Relaxed crystal structures

NdSe2 (P21/c), relaxed in r2SCAN+rVV10:
{"group": "P2_1/c", "cell": {"a": 8.48, "b": 4.178, "c": 8.384, "beta": 90.11}, "sites": [["Nd", "4e", 0.2255, 0.2215, 0.3732], ["Se", "4e", 0.1318, 0.7434, 0.1252], ["Se", "4e", 0.498, 0.6827, 0.3823]]}

NdAsSe (Pnma), relaxed in r2SCAN+rVV10:
{"group": "Pnma", "cell": {"a": 17.926, "b": 3.976, "c": 4.061}, "sites": [["Nd", "4c", 0.1398, 0.25, 0.7268], ["As", "4c", 0.0026, 0.25, 0.1997], ["Se", "4c", 0.3126, 0.25, 0.7294]]}

NdAsSe (P21/m), relaxed in r2SCAN+rVV10:
{"group": "P2_1/m", "cell": {"a": 5.713, "b": 5.726, "c": 8.922, "beta": 90.73}, "sites": [["Nd", "2e", 0.9923, 0.25, 0.2861], ["Nd", "2e", 0.4927, 0.75, 0.2754], ["As", "4f", 0.2184, 0.0316, 0.004], ["Se", "2e", 0.0038, 0.25, 0.6275], ["Se", "2e", 0.5029, 0.75, 0.6246]]}

NdAsSe (Imm2), relaxed in r2SCAN+rVV10:
{"group": "Imm2", "cell": {"a": 3.963, "b": 17.957, "c": 4.069}, "sites": [["Nd", "4d", 0, 0.1402, 0.727], ["As", "2a", 0, 0, 0.2025], ["As", "2b", 0, 0.5, 0.3037], ["Se", "4d", 0, 0.3122, 0.7292]]}

NdAsSe (Amm2), relaxed in r2SCAN+rVV10:
{"group": "Amm2", "cell": {"a": 5.725, "b": 17.831, "c": 5.724}, "sites": [["Nd", "4d", 0, 0.1434, 0.985], ["Nd", "4e", 0.5, 0.1381, 0.4892], ["As", "4c", 0.2185, 0, 0.2172], ["As", "4c", 0.2826, 0, 0.784], ["Se", "4d", 0, 0.3148, 0.9874], ["Se", "4e", 0.5, 0.3109, 0.4897]]}

NdRhSe (P63/mmc), relaxed in r2SCAN:
{"group": "P6_3/mmc", "cell": {"a": 4.284, "c": 7.869}, "sites": [["Nd", "2a", 0, 0, 0], ["Rh", "2c", "1/3", "2/3", 0.25], ["Se", "2d", "1/3", "2/3", 0.75]]}

NdAsSe (Pnma), relaxed in r2SCAN:
{"group": "Pnma", "cell": {"a": 7.482, "b": 3.965, "c": 9.872}, "sites": [["Nd", "4c", 0.2105, 0.25, 0.3414], ["As", "4c", 0.0938, 0.25, 0.0395], ["Se", "4c", 0.0913, 0.25, 0.6547]]}

NdAsSe (Pnma), relaxed in r2SCAN+rVV10:
{"group": "Pnma", "cell": {"a": 7.449, "b": 3.95, "c": 9.818}, "sites": [["Nd", "4c", 0.2103, 0.25, 0.3416], ["As", "4c", 0.0944, 0.25, 0.0396], ["Se", "4c", 0.092, 0.25, 0.6544]]}

NdSbSe (Pnma), relaxed in r2SCAN+rVV10:
{"group": "Pnma", "cell": {"a": 7.583, "b": 4.1, "c": 10.587}, "sites": [["Nd", "4c", 0.2092, 0.25, 0.3357], ["Sb", "4c", 0.1154, 0.25, 0.0423], ["Se", "4c", 0.0807, 0.25, 0.6653]]}

NdRhSe3 (Cmcm), relaxed in r2SCAN:
{"group": "Cmcm", "cell": {"a": 3.984, "b": 11.327, "c": 9.517}, "sites": [["Nd", "4c", 0, 0.7753, 0.25], ["Rh", "4a", 0, 0, 0], ["Se", "4c", 0, 0.079, 0.25], ["Se", "8f", 0, 0.3633, 0.0316]]}

NdPtSe3 (Cmcm), relaxed in r2SCAN:
{"group": "Cmcm", "cell": {"a": 3.986, "b": 10.945, "c": 10.122}, "sites": [["Nd", "4c", 0, 0.2218, 0.25], ["Pt", "4a", 0, 0, 0], ["Se", "4c", 0, 0.9306, 0.25], ["Se", "8f", 0, 0.3564, 0.5262]]}

NdRhSe3 (P21/m), relaxed in r2SCAN:
{"group": "P2_1/m", "cell": {"a": 6.756, "b": 3.966, "c": 8.801, "beta": 106.89}, "sites": [["Nd", "2e", 0.7343, 0.25, 0.3068], ["Rh", "2e", 0.1855, 0.25, 0.1541], ["Se", "2e", 0.052, 0.25, 0.8647], ["Se", "2e", 0.4053, 0.75, 0.1192], ["Se", "2e", 0.2268, 0.25, 0.4486]]}

NdTeSe (P4/nmm), relaxed in r2SCAN+rVV10:
{"group": "P4/nmm", "origin": 2, "cell": {"a": 4.365, "c": 8.687}, "sites": [["Nd", "2c", 0.25, 0.25, 0.2914], ["Te", "2a", 0.75, 0.25, 0], ["Se", "2c", 0.25, 0.25, 0.6332]]}
